Relaxed structures from a DFT study of a free-standing (100) film of 8 cation layers cut from tetragonal (P42/nmc) HfO2; indexed on a 3.6 × 3.6 × 5.2 Å cell, with 1 HCl taken up on each face per 37 Å² cell

They can include metastable forms, forms that only their symmetry keeps from distorting, and reference structures, such as a clean host or a free molecule. Many lattices were held, and may come from another functional. Learned potentials proposed many of the starting structures, and made any amorphous part.

A film (2 Cl, 2 H, 16 Hf and 32 O atoms), relaxed in r2SCAN+rVV10:
52
Lattice="5.1571 0 0 0 7.1306 0 0 0 31" pbc="T T F"
Cl 2.708 6.824 7.023
H 4.232 5.148 8.263
O 1.001 1.877 9.137
O 3.979 4.77 9.114
Hf 2.156 0.205 9.311
O 3.469 1.843 9.283
O 1.349 5.386 9.432
Hf 2.227 3.536 9.544
Hf 4.792 1.794 10.78
O 3.465 6.953 10.867
O 0.854 0.131 11.049
Hf 5.011 5.366 10.97
O 0.841 3.474 11.107
O 3.442 3.612 11.145
O 4.098 1.64 12.734
O 1.414 5.355 12.709
O 4.01 5.407 12.845
Hf 2.525 7.127 12.85
O 1.568 1.79 13.02
Hf 2.454 3.596 12.954
Hf 5.14 1.759 14.514
O 3.606 0.027 14.629
O 3.599 3.516 14.603
O 1.001 3.61 14.64
Hf 5.101 5.357 14.57
O 1.025 7.076 14.563
O 1.577 1.725 16.361
O 4.136 1.818 16.398
O 4.129 5.306 16.372
O 1.553 5.388 16.439
Hf 2.633 7.108 16.431
Hf 2.595 3.575 16.488
Hf 0.124 1.739 18.048
O 1.01 3.544 17.981
Hf 0.054 5.338 18.152
O 3.724 7.057 18.157
O 3.638 3.694 18.268
O 1.164 7.11 18.293
O 4.292 1.722 19.856
O 1.736 1.86 19.895
O 1.722 5.204 19.951
Hf 2.722 7.099 20.031
O 4.268 5.512 20.134
Hf 2.941 3.54 20.22
Hf 0.349 1.798 21.458
O 1.228 7.078 21.57
O 4.264 3.491 21.718
Hf 0.42 5.129 21.69
O 3.754 0.565 21.887
O 1.575 3.457 21.864
H 3.504 0.184 22.738
Cl 5.018 5.639 23.977

A film (2 Cl, 2 H, 16 Hf and 32 O atoms), relaxed in r2SCAN+rVV10:
52
Lattice="5.1571 0 0 0 7.1306 0 0 0 30.9" pbc="T T F"
Cl 2.748 6.828 7
H 4.341 5.141 8.253
O 1.082 1.908 9.119
O 4.075 4.771 9.102
Hf 2.232 0.225 9.291
O 3.551 1.85 9.265
O 1.439 5.396 9.433
Hf 2.316 3.552 9.526
Hf 4.871 1.811 10.768
O 3.552 6.959 10.846
O 0.936 0.157 11.015
Hf 5.098 5.384 10.974
O 0.94 3.48 11.12
O 3.525 3.617 11.131
O 4.185 1.634 12.711
O 1.47 5.407 12.677
Hf 2.614 0.016 12.809
O 4.069 5.396 12.834
Hf 2.474 3.617 12.909
O 1.642 1.777 13.048
Hf 0.016 1.748 14.541
O 1.014 3.643 14.544
O 3.616 0.033 14.59
O 3.646 3.506 14.584
Hf 5.114 5.401 14.597
O 1.074 7.08 14.663
O 1.522 1.854 16.331
Hf 2.604 3.555 16.338
Hf 2.569 0.003 16.439
O 4.108 1.688 16.395
O 1.53 5.271 16.447
O 4.093 5.429 16.364
O 0.96 0.018 17.872
O 3.71 3.589 18.04
Hf 0.032 5.352 18.15
Hf 0.017 1.781 18.15
O 1.113 3.547 18.279
O 3.659 7.078 18.302
O 1.633 1.617 19.806
Hf 2.573 3.556 19.813
O 1.611 5.517 19.8
O 4.166 2.061 20.065
O 4.173 4.994 20.139
Hf 2.871 0.003 20.189
O 1.357 3.574 21.506
O 4.346 7.104 21.492
Hf 0.382 1.661 21.629
Hf 0.429 5.473 21.637
O 1.632 7.118 21.882
O 4.598 2.225 23.195
H 4.564 2.985 23.787
Cl 4.892 5.183 23.9

A film (2 Cl, 2 H, 16 Hf and 32 O atoms), relaxed in r2SCAN+rVV10:
52
Lattice="5.1571 0 0 0 7.1306 0 0 0 31.2" pbc="T T F"
Cl 3.147 3.824 6.986
H 3.429 6.027 7.15
O 3.417 6.782 7.749
O 1.332 1.941 9.067
Hf 2.551 0.25 9.344
Hf 2.597 3.567 9.282
O 3.777 1.869 9.438
O 1.632 5.435 9.519
O 4.186 4.058 10.514
Hf 0.082 1.981 10.749
O 3.95 6.947 10.971
O 1.315 0.346 11.155
O 1.522 3.44 11.23
Hf 0.384 5.475 11.157
O 4.29 2.112 12.578
O 1.837 5.505 12.618
Hf 2.895 0.075 12.775
Hf 2.8 3.647 12.932
O 4.346 5.144 12.971
O 1.865 1.756 13.282
O 4.167 0.183 14.378
Hf 0.255 1.806 14.501
O 1.421 3.849 14.495
Hf 0.026 5.425 14.838
O 3.978 3.373 14.867
O 1.453 6.93 14.856
O 1.115 1.98 16.35
O 3.75 5.535 16.335
Hf 2.545 3.483 16.365
O 1.15 5.058 16.708
Hf 2.318 7.1 16.702
O 3.561 1.595 16.822
O 0.708 0.021 17.922
O 3.384 3.763 18.229
Hf 4.929 5.261 18.274
Hf 4.837 1.704 18.423
O 0.735 3.404 18.588
O 3.44 6.798 18.622
O 1.261 1.433 20.045
Hf 2.191 3.435 20.045
O 1.057 5.469 19.972
O 3.783 1.961 20.23
Hf 2.495 6.931 20.453
O 3.553 4.852 20.681
O 0.946 3.474 21.684
O 3.956 7.039 21.763
Hf 0.024 1.529 21.856
Hf 5.137 5.343 21.919
O 1.244 6.969 22.134
O 4.313 2.127 23.449
H 4.301 2.881 24.049
Cl 4.585 5.082 24.214
